Relaxed structures from a DFT study of Mo(C6H6)2 adsorbed on bare monoclinic WO3(001)

They can include metastable forms and reference structures, such as a clean host or a free molecule. Learned potentials proposed many of the starting structures, and made any amorphous part.

A slab (C12H12MoO96W32), relaxed in r2SCAN+rVV10 with the first 64 atoms held:
153
Lattice="10.4162 0 0 -0.0416 10.4161 0 0 0 37" pbc="T T F"
O 4.424 1.112 5
O 9.318 1.441 5.007
O 9.612 6.32 5
O 4.089 6.649 5.007
W 4.149 1.048 6.661
W 9.277 1.123 6.662
O 8.126 4.812 6.746
O 2.88 4.854 6.699
W 4.048 6.331 6.662
W 9.336 6.256 6.661
O 2.897 10.02 6.746
O 8.067 10.062 6.699
O 2.665 2.281 6.782
O 5.561 5.127 6.781
O 7.852 7.489 6.782
O 0.332 10.335 6.781
O 7.856 2.3 7.171
O 0.109 2.528 7.24
O 5.28 2.561 7.194
O 0.368 5.108 7.168
O 2.628 7.508 7.171
O 5.297 7.737 7.24
O 0.051 7.769 7.194
O 5.555 10.316 7.168
W 1.564 3.659 7.407
W 6.673 3.763 7.408
W 6.751 8.867 7.407
W 1.444 8.971 7.408
O 9.296 0.739 8.964
O 3.805 1.02 8.976
O 4.067 5.947 8.964
O 8.992 6.228 8.976
O 1.916 3.687 9.095
O 6.723 4.072 9.104
O 7.103 8.895 9.095
O 1.494 9.28 9.104
W 4.215 0.994 10.665
W 9.344 1.102 10.664
O 0.459 2.131 10.727
O 5.624 2.179 10.667
O 8.207 2.538 10.728
O 0.05 4.708 10.725
W 9.402 6.202 10.665
W 4.115 6.31 10.664
O 5.646 7.339 10.727
O 0.395 7.387 10.667
O 2.978 7.746 10.728
O 5.237 9.916 10.725
O 3.039 2.491 11.233
O 5.211 4.751 11.222
O 2.626 5.152 11.223
O 8.226 7.699 11.233
O -0.018 9.959 11.222
O 7.813 10.36 11.223
W 1.601 3.622 11.293
W 6.707 3.693 11.293
O 7.883 5.107 11.284
W 6.788 8.83 11.293
W 1.478 8.902 11.293
O 2.654 10.315 11.284
O 4.554 1.029 12.857
O 9.432 1.367 12.868
O 9.741 6.237 12.857
O 4.203 6.575 12.868
O 6.741 3.252 12.977
O 1.207 3.592 12.989
O 1.511 8.463 12.978
O 6.393 8.8 12.989
W 9.468 0.924 14.551
W 4.152 0.992 14.55
O 2.724 2.137 14.618
O 3.065 4.723 14.564
O 8.321 4.674 14.614
O 5.745 5.087 14.617
W 4.24 6.131 14.551
W 9.339 6.198 14.55
O 7.912 7.345 14.616
O 3.092 9.884 14.616
O 8.254 9.931 14.565
O 0.515 10.295 14.62
O 7.971 2.088 15.119
O 5.296 2.495 15.117
O 0.489 5.129 15.115
O 2.743 7.299 15.122
O 0.07 7.702 15.122
O 5.674 10.338 15.114
O 0.133 2.449 15.178
W 6.822 3.513 15.181
W 1.541 3.626 15.186
O 5.321 7.654 15.178
W 1.593 8.723 15.182
W 6.727 8.834 15.182
O 9.473 0.557 16.738
O 3.848 0.936 16.741
O 4.243 5.75 16.727
O 9.033 6.133 16.731
O 1.941 3.602 16.882
O 6.866 3.876 16.883
O 7.128 8.814 16.875
O 1.643 9.101 16.883
W 9.486 0.865 18.436
W 4.184 0.954 18.433
W 4.26 6.071 18.422
W 9.367 6.163 18.422
O 5.639 2.108 18.64
O 0.414 7.327 18.594
O 3.086 7.541 18.633
O 0.469 2.083 18.707
O 8.313 2.326 18.673
O 0.183 4.746 18.695
O 5.654 7.288 18.685
O 5.366 9.954 18.688
O 8.278 7.557 19.045
O 3.095 2.347 19.077
O 5.396 4.729 19.086
O 2.832 5.028 19.1
O 8.065 4.974 19.105
O 0.173 9.938 19.101
O 2.845 10.185 19.138
O 8.024 10.224 19.098
W 6.872 3.495 19.178
W 1.612 3.564 19.187
W 1.653 8.703 19.153
W 6.79 8.772 19.183
H 0.14 6.25 20.797
O 1.654 8.36 20.823
O 6.884 3.21 20.853
O 1.368 3.554 20.873
O 6.549 8.736 20.863
C 9.732 6.268 21.504
H 9.534 4.111 21.587
H 9.723 8.431 21.65
C 9.19 5.052 21.992
C 9.299 7.512 22.033
H 2.481 6.059 22.5
C 8.245 5.081 23.042
C 8.357 7.532 23.084
H 7.843 4.151 23.421
H 1.692 3.935 23.531
C 1.963 6.082 23.451
H 8.037 8.478 23.499
C 7.842 6.318 23.601
H 1.946 8.244 23.556
Mo 10.146 6.211 23.694
C 1.509 4.873 24.039
C 1.653 7.329 24.053
H 7.136 6.336 24.42
C 0.758 4.912 25.246
C 0.902 7.365 25.26
H 0.386 3.993 25.68
H 0.64 8.316 25.705
C 0.461 6.157 25.859
H 10.281 6.187 26.762

A slab (C12H12MoO96W32), relaxed in r2SCAN+rVV10 with the first 64 atoms held:
153
Lattice="10.4162 0 0 -0.0416 10.4161 0 0 0 37" pbc="T T F"
O 4.424 1.112 5
O 9.318 1.441 5.007
O 9.612 6.32 5
O 4.089 6.649 5.007
W 4.149 1.048 6.661
W 9.277 1.123 6.662
O 8.126 4.812 6.746
O 2.88 4.854 6.699
W 4.048 6.331 6.662
W 9.336 6.256 6.661
O 2.897 10.02 6.746
O 8.067 10.062 6.699
O 2.665 2.281 6.782
O 5.561 5.127 6.781
O 7.852 7.489 6.782
O 0.332 10.335 6.781
O 7.856 2.3 7.171
O 0.109 2.528 7.24
O 5.28 2.561 7.194
O 0.368 5.108 7.168
O 2.628 7.508 7.171
O 5.297 7.737 7.24
O 0.051 7.769 7.194
O 5.555 10.316 7.168
W 1.564 3.659 7.407
W 6.673 3.763 7.408
W 6.751 8.867 7.407
W 1.444 8.971 7.408
O 9.296 0.739 8.964
O 3.805 1.02 8.976
O 4.067 5.947 8.964
O 8.992 6.228 8.976
O 1.916 3.687 9.095
O 6.723 4.072 9.104
O 7.103 8.895 9.095
O 1.494 9.28 9.104
W 4.215 0.994 10.665
W 9.344 1.102 10.664
O 0.459 2.131 10.727
O 5.624 2.179 10.667
O 8.207 2.538 10.728
O 0.05 4.708 10.725
W 9.402 6.202 10.665
W 4.115 6.31 10.664
O 5.646 7.339 10.727
O 0.395 7.387 10.667
O 2.978 7.746 10.728
O 5.237 9.916 10.725
O 3.039 2.491 11.233
O 5.211 4.751 11.222
O 2.626 5.152 11.223
O 8.226 7.699 11.233
O -0.018 9.959 11.222
O 7.813 10.36 11.223
W 1.601 3.622 11.293
W 6.707 3.693 11.293
O 7.883 5.107 11.284
W 6.788 8.83 11.293
W 1.478 8.902 11.293
O 2.654 10.315 11.284
O 4.554 1.029 12.857
O 9.432 1.367 12.868
O 9.741 6.237 12.857
O 4.203 6.575 12.868
O 6.738 3.251 12.977
O 1.206 3.592 12.99
O 1.511 8.461 12.978
O 6.388 8.8 12.987
W 9.464 0.918 14.549
W 9.335 6.198 14.55
W 4.154 0.989 14.551
O 2.726 2.134 14.616
O 3.062 4.723 14.562
O 8.319 4.673 14.609
O 5.742 5.083 14.616
W 4.239 6.129 14.55
O 7.911 7.346 14.604
O 3.093 9.882 14.615
O 8.248 9.929 14.553
O 0.513 10.29 14.616
O 7.973 2.089 15.118
O 5.297 2.49 15.124
O 0.482 5.123 15.125
O 2.743 7.296 15.12
O 0.071 7.698 15.128
O 5.673 10.335 15.122
O 0.137 2.44 15.181
W 6.822 3.513 15.183
W 1.539 3.622 15.182
O 5.321 7.651 15.177
W 1.594 8.721 15.181
W 6.726 8.83 15.183
O 9.453 0.532 16.713
O 4.248 5.755 16.731
O 8.993 6.144 16.726
O 3.841 0.927 16.753
O 1.958 3.593 16.874
O 6.87 3.884 16.882
O 7.135 8.799 16.874
O 1.654 9.102 16.881
W 4.188 0.946 18.442
W 9.472 0.86 18.406
W 4.261 6.067 18.428
W 9.367 6.163 18.41
O 0.454 2.092 18.649
O 5.622 2.119 18.641
O 8.296 2.314 18.643
O 0.194 4.761 18.638
O 0.395 7.337 18.565
O 3.075 7.523 18.648
O 5.648 7.294 18.7
O 5.376 9.956 18.697
O 3.072 2.319 19.106
O 5.414 4.738 19.092
O 2.845 5.001 19.088
O 8.095 4.96 19.138
O 8.279 7.537 19.094
W 1.645 8.696 19.148
O 0.182 9.953 19.07
O 8.031 10.21 19.084
W 6.879 3.498 19.183
W 1.601 3.563 19.154
W 6.795 8.761 19.201
O 2.859 10.164 19.174
H 10.081 1.622 20.847
O 1.299 3.549 20.831
O 1.585 8.348 20.814
O 6.889 3.19 20.852
O 6.558 8.748 20.88
H 9.81 9.571 21.323
H 2.745 1.536 21.643
C 9.652 1.269 21.778
C 9.519 10.301 22.067
H 2.658 9.562 22.381
H 9.406 3.286 22.517
C 2.558 1.289 22.681
C 9.309 2.235 22.753
C 2.493 10.353 23.1
H 2.228 3.349 23.253
C 9.102 9.883 23.352
Mo 0.518 0.881 23.592
C 2.26 2.326 23.601
H 9.055 8.827 23.581
C 8.897 1.813 24.04
C 8.821 0.429 24.342
C 2.168 10.034 24.444
H 8.663 2.546 24.8
H 2.115 8.997 24.751
C 1.947 2.006 24.949
H 8.528 0.107 25.333
C 1.921 0.652 25.372
H 1.693 2.794 25.646
H 1.652 0.407 26.391

A slab (C12H12MoO96W32), relaxed in r2SCAN+rVV10 with the first 64 atoms held:
153
Lattice="10.4162 0 0 -0.0416 10.4161 0 0 0 37" pbc="T T F"
O 4.424 1.112 5
O 9.318 1.441 5.007
O 9.612 6.32 5
O 4.089 6.649 5.007
W 4.149 1.048 6.661
W 9.277 1.123 6.662
O 8.126 4.812 6.746
O 2.88 4.854 6.699
W 4.048 6.331 6.662
W 9.336 6.256 6.661
O 2.897 10.02 6.746
O 8.067 10.062 6.699
O 2.665 2.281 6.782
O 5.561 5.127 6.781
O 7.852 7.489 6.782
O 0.332 10.335 6.781
O 7.856 2.3 7.171
O 0.109 2.528 7.24
O 5.28 2.561 7.194
O 0.368 5.108 7.168
O 2.628 7.508 7.171
O 5.297 7.737 7.24
O 0.051 7.769 7.194
O 5.555 10.316 7.168
W 1.564 3.659 7.407
W 6.673 3.763 7.408
W 6.751 8.867 7.407
W 1.444 8.971 7.408
O 9.296 0.739 8.964
O 3.805 1.02 8.976
O 4.067 5.947 8.964
O 8.992 6.228 8.976
O 1.916 3.687 9.095
O 6.723 4.072 9.104
O 7.103 8.895 9.095
O 1.494 9.28 9.104
W 4.215 0.994 10.665
W 9.344 1.102 10.664
O 0.459 2.131 10.727
O 5.624 2.179 10.667
O 8.207 2.538 10.728
O 0.05 4.708 10.725
W 9.402 6.202 10.665
W 4.115 6.31 10.664
O 5.646 7.339 10.727
O 0.395 7.387 10.667
O 2.978 7.746 10.728
O 5.237 9.916 10.725
O 3.039 2.491 11.233
O 5.211 4.751 11.222
O 2.626 5.152 11.223
O 8.226 7.699 11.233
O -0.018 9.959 11.222
O 7.813 10.36 11.223
W 1.601 3.622 11.293
W 6.707 3.693 11.293
O 7.883 5.107 11.284
W 6.788 8.83 11.293
W 1.478 8.902 11.293
O 2.654 10.315 11.284
O 4.554 1.029 12.857
O 9.432 1.367 12.868
O 9.741 6.237 12.857
O 4.203 6.575 12.868
O 6.741 3.258 12.978
O 1.202 3.592 12.988
O 1.511 8.468 12.979
O 6.391 8.799 12.989
W 9.461 0.924 14.551
W 4.151 0.996 14.55
O 2.721 2.138 14.608
O 3.062 4.722 14.557
O 8.32 4.677 14.624
O 5.741 5.089 14.629
W 4.233 6.131 14.551
W 9.339 6.202 14.551
O 7.909 7.343 14.613
O 3.09 9.887 14.628
O 8.25 9.93 14.558
O 0.511 10.297 14.632
O 7.968 2.09 15.115
O 5.297 2.498 15.112
O 0.486 5.13 15.116
O 2.739 7.299 15.112
O 0.066 7.704 15.115
O 5.674 10.336 15.118
O 0.13 2.447 15.179
W 6.821 3.519 15.186
W 1.536 3.624 15.182
O 5.318 7.655 15.182
W 1.591 8.725 15.185
W 6.724 8.832 15.182
O 9.446 0.554 16.735
O 3.852 0.963 16.729
O 4.213 5.756 16.732
O 9.037 6.151 16.743
O 1.943 3.601 16.874
O 6.867 3.873 16.89
O 7.14 8.806 16.874
O 1.635 9.072 16.891
W 9.476 0.864 18.432
W 4.184 0.957 18.421
W 4.25 6.065 18.429
W 9.365 6.154 18.436
O 5.364 9.942 18.645
O 0.461 2.078 18.677
O 5.639 2.105 18.66
O 8.305 2.326 18.687
O 0.176 4.742 18.684
O 0.406 7.314 18.663
O 5.654 7.281 18.655
O 3.081 7.531 18.697
O 3.084 2.341 19.063
O 5.394 4.731 19.09
O 2.826 5.011 19.1
O 8.068 4.977 19.134
O 8.275 7.55 19.081
O 0.164 9.941 19.089
O 2.833 10.183 19.096
O 8.011 10.222 19.103
W 6.871 3.496 19.195
W 1.6 3.558 19.184
W 1.637 8.7 19.178
W 6.789 8.761 19.163
O 6.488 8.737 20.841
O 6.878 3.218 20.869
O 1.342 3.51 20.862
O 1.654 8.45 20.862
H 4.559 10.276 20.875
H 2.339 0.821 21.376
C 4.483 0.615 21.642
C 3.197 1.121 21.963
H 6.583 0.578 22.16
C 5.613 0.987 22.411
H 3.765 7.777 22.408
C 3.04 1.984 23.071
H 2.058 2.363 23.317
H 1.637 8.629 23.332
C 3.761 8.245 23.384
C 5.45 1.842 23.524
H 5.91 8.117 23.645
Mo 4.051 0.037 23.767
C 4.164 2.333 23.859
C 2.542 8.736 23.915
H 6.308 2.111 24.126
C 4.977 8.442 24.089
H 4.038 2.974 24.723
C 2.536 9.425 25.157
C 4.968 9.122 25.337
H 1.611 9.83 25.545
H 5.898 9.298 25.861
C 3.749 9.612 25.871
H 3.749 10.157 26.806

A slab (C12H12MoO96W32), relaxed in r2SCAN+rVV10 with the first 64 atoms held:
153
Lattice="10.4162 0 0 -0.0416 10.4161 0 0 0 37" pbc="T T F"
O 4.424 1.112 5
O 9.318 1.441 5.007
O 9.612 6.32 5
O 4.089 6.649 5.007
W 4.149 1.048 6.661
W 9.277 1.123 6.662
O 8.126 4.812 6.746
O 2.88 4.854 6.699
W 4.048 6.331 6.662
W 9.336 6.256 6.661
O 2.897 10.02 6.746
O 8.067 10.062 6.699
O 2.665 2.281 6.782
O 5.561 5.127 6.781
O 7.852 7.489 6.782
O 0.332 10.335 6.781
O 7.856 2.3 7.171
O 0.109 2.528 7.24
O 5.28 2.561 7.194
O 0.368 5.108 7.168
O 2.628 7.508 7.171
O 5.297 7.737 7.24
O 0.051 7.769 7.194
O 5.555 10.316 7.168
W 1.564 3.659 7.407
W 6.673 3.763 7.408
W 6.751 8.867 7.407
W 1.444 8.971 7.408
O 9.296 0.739 8.964
O 3.805 1.02 8.976
O 4.067 5.947 8.964
O 8.992 6.228 8.976
O 1.916 3.687 9.095
O 6.723 4.072 9.104
O 7.103 8.895 9.095
O 1.494 9.28 9.104
W 4.215 0.994 10.665
W 9.344 1.102 10.664
O 0.459 2.131 10.727
O 5.624 2.179 10.667
O 8.207 2.538 10.728
O 0.05 4.708 10.725
W 9.402 6.202 10.665
W 4.115 6.31 10.664
O 5.646 7.339 10.727
O 0.395 7.387 10.667
O 2.978 7.746 10.728
O 5.237 9.916 10.725
O 3.039 2.491 11.233
O 5.211 4.751 11.222
O 2.626 5.152 11.223
O 8.226 7.699 11.233
O -0.018 9.959 11.222
O 7.813 10.36 11.223
W 1.601 3.622 11.293
W 6.707 3.693 11.293
O 7.883 5.107 11.284
W 6.788 8.83 11.293
W 1.478 8.902 11.293
O 2.654 10.315 11.284
O 4.554 1.029 12.857
O 9.432 1.367 12.868
O 9.741 6.237 12.857
O 4.203 6.575 12.868
O 6.74 3.256 12.979
O 1.203 3.592 12.989
O 1.51 8.461 12.976
O 6.388 8.799 12.988
W 4.148 0.989 14.549
W 9.464 0.919 14.55
O 2.724 2.138 14.606
O 3.063 4.723 14.56
O 8.319 4.676 14.619
O 5.739 5.085 14.624
W 4.234 6.132 14.551
W 9.338 6.2 14.55
O 7.909 7.344 14.609
O 3.089 9.881 14.613
O 8.246 9.931 14.55
O 0.512 10.292 14.619
O 7.972 2.092 15.123
O 5.298 2.491 15.122
O 0.484 5.125 15.12
O 2.741 7.296 15.118
O 0.067 7.7 15.117
O 5.671 10.335 15.119
O 0.136 2.441 15.185
W 6.82 3.515 15.182
W 1.538 3.623 15.181
O 5.32 7.652 15.182
W 1.591 8.722 15.184
W 6.725 8.832 15.182
O 9.455 0.52 16.72
O 3.824 0.933 16.723
O 4.225 5.757 16.743
O 9.03 6.157 16.74
O 1.958 3.601 16.873
O 6.866 3.892 16.884
O 7.142 8.807 16.871
O 1.637 9.08 16.886
W 4.178 0.941 18.41
W 9.483 0.859 18.411
W 4.253 6.075 18.438
W 9.368 6.161 18.431
O 0.462 2.083 18.632
O 5.624 2.127 18.602
O 8.304 2.32 18.625
O 0.193 4.752 18.654
O 0.396 7.325 18.667
O 5.642 7.299 18.674
O 3.064 7.515 18.694
O 5.379 9.964 18.657
O 3.08 2.322 19.08
W 6.879 3.491 19.148
O 5.41 4.744 19.113
O 2.845 4.995 19.122
O 8.087 4.963 19.136
O 8.264 7.541 19.079
O 0.177 9.954 19.092
O 2.853 10.168 19.116
O 8.026 10.223 19.103
W 1.601 3.556 19.16
W 1.638 8.703 19.199
W 6.795 8.771 19.184
H 4.958 1.551 20.826
O 6.884 3.154 20.819
O 1.301 3.494 20.835
O 1.642 8.444 20.875
O 6.523 8.751 20.858
H 2.505 1.292 21.354
C 4.631 1.077 21.743
H 4.81 4.556 21.696
C 3.255 0.969 22.064
H 6.667 0.808 22.417
H 2.457 4.448 22.538
C 5.624 0.696 22.677
C 4.614 4.343 22.741
H 6.703 4.038 23.213
C 3.282 4.283 23.219
C 2.873 0.491 23.34
H 1.824 0.428 23.595
Mo 4.283 2.279 23.615
C 5.697 4.045 23.607
C 5.237 0.227 23.954
C 3.862 0.13 24.288
C 3.031 3.921 24.568
H 5.95 10.379 24.683
H 2.011 3.841 24.921
C 5.444 3.693 24.96
H 3.526 10.208 25.273
C 4.111 3.631 25.442
H 6.268 3.439 25.614
H 3.918 3.333 26.464

A slab (C12H12MoO96W32), relaxed in r2SCAN+rVV10 with the first 64 atoms held:
153
Lattice="10.4162 0 0 -0.0416 10.4161 0 0 0 37" pbc="T T F"
O 4.424 1.112 5
O 9.318 1.441 5.007
O 9.612 6.32 5
O 4.089 6.649 5.007
W 4.149 1.048 6.661
W 9.277 1.123 6.662
O 8.126 4.812 6.746
O 2.88 4.854 6.699
W 4.048 6.331 6.662
W 9.336 6.256 6.661
O 2.897 10.02 6.746
O 8.067 10.062 6.699
O 2.665 2.281 6.782
O 5.561 5.127 6.781
O 7.852 7.489 6.782
O 0.332 10.335 6.781
O 7.856 2.3 7.171
O 0.109 2.528 7.24
O 5.28 2.561 7.194
O 0.368 5.108 7.168
O 2.628 7.508 7.171
O 5.297 7.737 7.24
O 0.051 7.769 7.194
O 5.555 10.316 7.168
W 1.564 3.659 7.407
W 6.673 3.763 7.408
W 6.751 8.867 7.407
W 1.444 8.971 7.408
O 9.296 0.739 8.964
O 3.805 1.02 8.976
O 4.067 5.947 8.964
O 8.992 6.228 8.976
O 1.916 3.687 9.095
O 6.723 4.072 9.104
O 7.103 8.895 9.095
O 1.494 9.28 9.104
W 4.215 0.994 10.665
W 9.344 1.102 10.664
O 0.459 2.131 10.727
O 5.624 2.179 10.667
O 8.207 2.538 10.728
O 0.05 4.708 10.725
W 9.402 6.202 10.665
W 4.115 6.31 10.664
O 5.646 7.339 10.727
O 0.395 7.387 10.667
O 2.978 7.746 10.728
O 5.237 9.916 10.725
O 3.039 2.491 11.233
O 5.211 4.751 11.222
O 2.626 5.152 11.223
O 8.226 7.699 11.233
O -0.018 9.959 11.222
O 7.813 10.36 11.223
W 1.601 3.622 11.293
W 6.707 3.693 11.293
O 7.883 5.107 11.284
W 6.788 8.83 11.293
W 1.478 8.902 11.293
O 2.654 10.315 11.284
O 4.554 1.029 12.857
O 9.432 1.367 12.868
O 9.741 6.237 12.857
O 4.203 6.575 12.868
O 6.745 3.252 12.977
O 1.211 3.597 12.998
O 1.512 8.463 12.979
O 6.38 8.803 12.987
W 9.461 0.908 14.546
W 4.246 6.124 14.548
W 9.326 6.212 14.548
O 8.247 9.923 14.536
W 4.149 0.994 14.551
O 2.721 2.138 14.608
O 3.064 4.716 14.565
O 8.326 4.673 14.625
O 5.75 5.081 14.607
O 7.9 7.345 14.581
O 3.091 9.882 14.618
O 0.513 10.289 14.623
O 7.974 2.084 15.118
O 5.299 2.494 15.113
O 0.488 5.122 15.128
O 2.743 7.291 15.116
O 0.069 7.698 15.118
O 5.672 10.339 15.123
O 0.138 2.448 15.17
W 6.827 3.51 15.185
W 1.53 3.626 15.165
O 5.319 7.652 15.178
W 1.6 8.716 15.184
W 6.719 8.836 15.175
O 9.455 0.535 16.707
O 3.834 0.944 16.727
O 4.262 5.742 16.697
O 8.986 6.181 16.718
O 1.939 3.577 16.89
O 6.864 3.867 16.891
O 7.159 8.808 16.856
O 1.653 9.075 16.889
W 9.465 0.836 18.406
W 4.184 0.934 18.417
W 4.288 6.086 18.387
W 9.338 6.174 18.408
O 0.189 4.757 18.59
O 5.658 7.314 18.63
O 5.396 9.972 18.63
O 0.437 2.099 18.694
O 5.606 2.13 18.69
O 8.289 2.293 18.681
O 0.391 7.324 18.656
O 3.083 7.512 18.67
W 1.605 3.58 19.003
O 2.849 5.007 19.04
O 3.055 2.335 19.061
O 5.42 4.763 19.11
O 8.105 4.948 19.136
O 8.256 7.537 19.101
O 0.197 9.953 19.083
O 8.044 10.203 19.112
W 6.88 3.484 19.195
W 1.646 8.672 19.179
W 6.786 8.77 19.194
O 2.878 10.164 19.171
H 1.396 0.836 20.543
O 1.365 3.611 20.782
O 6.88 3.21 20.884
H 4.329 4.192 20.858
O 1.658 8.384 20.864
O 6.477 8.763 20.867
H 9.8 2.05 21.339
H 2.522 5.822 21.35
C 1.276 1.024 21.6
C 3.922 4.255 21.859
H 3.151 0.101 22.115
C 0.123 1.716 22.06
C 2.898 5.195 22.15
C 2.301 0.666 22.474
H 5.184 2.689 22.621
Mo 2.089 2.984 22.654
C 4.376 3.374 22.847
C 0.011 2.139 23.384
C 2.244 5.208 23.387
H 1.436 5.899 23.577
H 9.567 2.701 23.719
C 2.174 1.038 23.839
C 3.777 3.429 24.131
C 1.061 1.799 24.283
C 2.679 4.293 24.388
H 2.956 0.776 24.538
H 4.108 2.749 24.904
H 1.001 2.108 25.317
H 2.207 4.294 25.361

A slab (C12H12MoO96W32, net moment 2 μB), relaxed in r2SCAN+rVV10 with the first 64 atoms held:
153
Lattice="10.4162 0 0 -0.0416 10.4161 0 0 0 37" pbc="T T F"
O 4.424 1.112 5
O 9.318 1.441 5.007
O 9.612 6.32 5
O 4.089 6.649 5.007
W 4.149 1.048 6.661
W 9.277 1.123 6.662
O 8.126 4.812 6.746
O 2.88 4.854 6.699
W 4.048 6.331 6.662
W 9.336 6.256 6.661
O 2.897 10.02 6.746
O 8.067 10.062 6.699
O 2.665 2.281 6.782
O 5.561 5.127 6.781
O 7.852 7.489 6.782
O 0.332 10.335 6.781
O 7.856 2.3 7.171
O 0.109 2.528 7.24
O 5.28 2.561 7.194
O 0.368 5.108 7.168
O 2.628 7.508 7.171
O 5.297 7.737 7.24
O 0.051 7.769 7.194
O 5.555 10.316 7.168
W 1.564 3.659 7.407
W 6.673 3.763 7.408
W 6.751 8.867 7.407
W 1.444 8.971 7.408
O 9.296 0.739 8.964
O 3.805 1.02 8.976
O 4.067 5.947 8.964
O 8.992 6.228 8.976
O 1.916 3.687 9.095
O 6.723 4.072 9.104
O 7.103 8.895 9.095
O 1.494 9.28 9.104
W 4.215 0.994 10.665
W 9.344 1.102 10.664
O 0.459 2.131 10.727
O 5.624 2.179 10.667
O 8.207 2.538 10.728
O 0.05 4.708 10.725
W 9.402 6.202 10.665
W 4.115 6.31 10.664
O 5.646 7.339 10.727
O 0.395 7.387 10.667
O 2.978 7.746 10.728
O 5.237 9.916 10.725
O 3.039 2.491 11.233
O 5.211 4.751 11.222
O 2.626 5.152 11.223
O 8.226 7.699 11.233
O -0.018 9.959 11.222
O 7.813 10.36 11.223
W 1.601 3.622 11.293
W 6.707 3.693 11.293
O 7.883 5.107 11.284
W 6.788 8.83 11.293
W 1.478 8.902 11.293
O 2.654 10.315 11.284
O 4.554 1.029 12.857
O 9.432 1.367 12.868
O 9.741 6.237 12.857
O 4.203 6.575 12.868
O 6.739 3.251 12.976
O 1.209 3.591 12.99
O 1.512 8.464 12.978
O 6.393 8.802 12.988
W 9.335 6.197 14.549
W 9.468 0.924 14.552
W 4.152 0.991 14.551
O 2.725 2.137 14.623
O 3.065 4.723 14.566
O 8.319 4.672 14.608
O 5.745 5.086 14.616
W 4.241 6.13 14.551
O 7.911 7.347 14.61
O 3.092 9.884 14.618
O 8.254 9.931 14.567
O 0.515 10.295 14.62
O 7.972 2.089 15.119
O 5.297 2.495 15.117
O 0.488 5.128 15.116
O 2.743 7.299 15.123
O 0.07 7.702 15.122
O 5.675 10.338 15.114
O 0.135 2.448 15.177
W 6.822 3.513 15.183
W 1.541 3.627 15.189
O 5.322 7.655 15.176
W 1.593 8.722 15.183
W 6.727 8.834 15.184
O 9.474 0.558 16.736
O 3.857 0.934 16.745
O 4.249 5.748 16.724
O 9.018 6.133 16.711
O 1.939 3.602 16.886
O 6.865 3.874 16.885
O 7.126 8.811 16.878
O 1.641 9.101 16.885
W 4.185 0.948 18.438
W 9.479 0.866 18.434
W 4.256 6.073 18.419
W 9.364 6.158 18.399
O 0.403 7.334 18.584
O 3.076 7.536 18.623
O 0.459 2.092 18.717
O 5.63 2.116 18.661
O 8.302 2.319 18.675
O 0.189 4.755 18.685
O 5.646 7.296 18.699
O 5.376 9.96 18.707
O 3.083 2.339 19.086
O 5.404 4.739 19.094
O 2.839 5.024 19.107
O 8.074 4.969 19.101
O 8.274 7.545 19.051
W 1.648 8.703 19.146
O 0.18 9.945 19.107
O 2.851 10.175 19.145
O 8.034 10.213 19.104
W 6.866 3.497 19.184
W 1.612 3.559 19.185
W 6.792 8.765 19.193
H 0.161 6.275 20.735
O 1.646 8.343 20.822
O 6.899 3.227 20.867
O 1.358 3.57 20.878
O 6.57 8.727 20.882
C 9.753 6.282 21.441
H 9.542 4.126 21.475
H 9.754 8.438 21.618
C 9.198 5.059 21.899
C 9.322 7.518 21.986
H 2.416 5.953 22.273
C 8.253 5.073 22.948
C 8.379 7.524 23.036
H 1.632 3.855 23.336
H 7.844 4.138 23.305
C 1.967 5.989 23.258
H 1.998 8.149 23.354
C 7.861 6.302 23.531
H 8.063 8.463 23.467
Mo 10.176 6.177 23.625
C 1.514 4.79 23.869
C 1.723 7.244 23.878
H 7.159 6.309 24.354
C 0.832 4.845 25.117
C 1.043 7.296 25.127
H 0.451 3.936 25.564
H 0.823 8.252 25.582
C 0.605 6.096 25.749
H 0.052 6.14 26.678
